Relaxed point defects in Al5Te3Sb3 (Cm)

Each is one defect in a periodic cell, named by the atoms that it adds and removes. Nearby atoms may have rearranged, and its site needn't be the most stable one. Unless it was free, the lattice is the bulk crystal's, which may come from another functional.

Sb in place of one Te atom (Al50Sb31Te29, charge -1), relaxed in r2SCAN:
110
Lattice="-4.9547 -12.9111 -7.028 -4.9547 12.9111 -7.028 13.6588 6.4556 -7.0519" pbc="T T T"
Te 3.709 6.451 -18.575
Sb -0.011 4.316 -18.51
Al 6.211 2.151 -17.561
Al 2.5 4.319 -17.563
Al 6.14 6.449 -17.461
Al 6.19 10.758 -17.55
Al 2.49 8.582 -17.445
Te 6.17 -2.068 -14.915
Sb -4.692 0.003 -14.86
Sb 2.753 -0.013 -14.876
Te -1.275 2.07 -14.903
Te 6.165 2.064 -14.91
Te 2.445 4.386 -14.909
Sb -0.965 6.458 -14.87
Sb 6.493 6.474 -14.87
Te 6.171 10.827 -14.908
Te 6.165 14.968 -14.908
Sb 2.358 8.359 -14.844
Al 5.023 -4.382 -14.173
Al 1.301 -2.084 -14.178
Al -6.152 2.067 -14.156
Al 1.314 2.072 -14.183
Al -2.426 4.39 -14.179
Al 5.039 4.403 -14.193
Al 4.915 8.512 -14.231
Al 1.355 10.718 -14.227
Te 1.217 -6.461 -11.505
Sb -2.505 -4.315 -11.475
Sb 4.964 -4.311 -11.491
Sb 8.647 -2.174 -11.484
Sb -6.231 -2.139 -11.466
Sb 1.221 -2.143 -11.479
Te -2.509 -0.002 -11.503
Te 4.938 -0.009 -11.508
Sb -6.24 2.138 -11.46
Sb 1.217 2.143 -11.48
Sb 8.658 2.13 -11.484
Sb -2.506 4.312 -11.476
Sb 4.939 4.314 -11.488
Te -6.232 6.449 -11.498
Te 1.214 6.451 -11.507
Te 8.659 6.45 -11.52
Sb -2.498 8.594 -11.481
Sb 4.956 8.597 -11.506
Sb 1.217 10.781 -11.503
Sb 8.664 10.765 -11.494
Te 4.936 12.905 -11.513
Sb 8.66 15.051 -11.485
Al -0.002 -8.613 -10.518
Al -0.001 -4.305 -10.522
Al -3.729 -2.155 -10.515
Al 3.725 -2.17 -10.514
Al 3.724 2.148 -10.528
Al 11.162 2.144 -10.533
Al -3.735 2.151 -10.517
Al -0.002 4.308 -10.514
Al 7.44 4.297 -10.53
Al 3.682 6.471 -10.452
Al 0.011 8.622 -10.528
Al 7.435 8.605 -10.529
Al 3.713 10.738 -10.538
Al 11.163 10.757 -10.534
Al 3.724 15.062 -10.528
Al -3.774 -6.455 -10.431
Al 3.686 -6.439 -10.446
Al -0.048 -0.002 -10.438
Al 7.402 -0.024 -10.434
Al 11.113 6.45 -10.449
Al -3.773 6.457 -10.433
Al -0.04 12.9 -10.433
Al 7.393 12.906 -10.448
Te -3.777 -10.846 -7.866
Te -0.059 -8.53 -7.868
Te -0.043 -4.399 -7.87
Te -3.768 -2.066 -7.865
Te 3.675 -2.046 -7.873
Te -3.769 2.068 -7.865
Te 3.676 2.068 -7.875
Te -0.049 4.386 -7.862
Te 7.397 4.392 -7.879
Sb 11.43 6.455 -7.852
Te -0.043 8.52 -7.871
Te 7.399 8.513 -7.879
Te -3.767 10.845 -7.87
Te 3.676 10.848 -7.881
Sb -3.46 -6.453 -7.835
Sb 0.263 -0.003 -7.837
Sb 7.69 -0.025 -7.838
Sb -3.453 6.459 -7.834
Sb 3.985 6.457 -7.847
Al 2.551 -4.362 -7.158
Al 6.267 2.059 -7.156
Al 9.981 4.379 -7.153
Al -4.908 -8.525 -7.117
Al -4.912 -4.383 -7.131
Al -1.185 -2.083 -7.142
Al -1.191 2.069 -7.139
Al -4.921 4.388 -7.146
Al 2.538 4.384 -7.147
Al -4.91 8.529 -7.133
Al 2.54 8.533 -7.147
Al -1.183 10.836 -7.136
Te 2.45 -0.004 -4.472
Sb 6.173 2.139 -4.453
Te -1.276 6.452 -4.474
Sb -1.274 -2.147 -4.441
Sb -1.273 2.137 -4.439
Sb 2.449 4.314 -4.447
Al 1.232 -2.161 -3.491
Al 1.231 2.149 -3.486
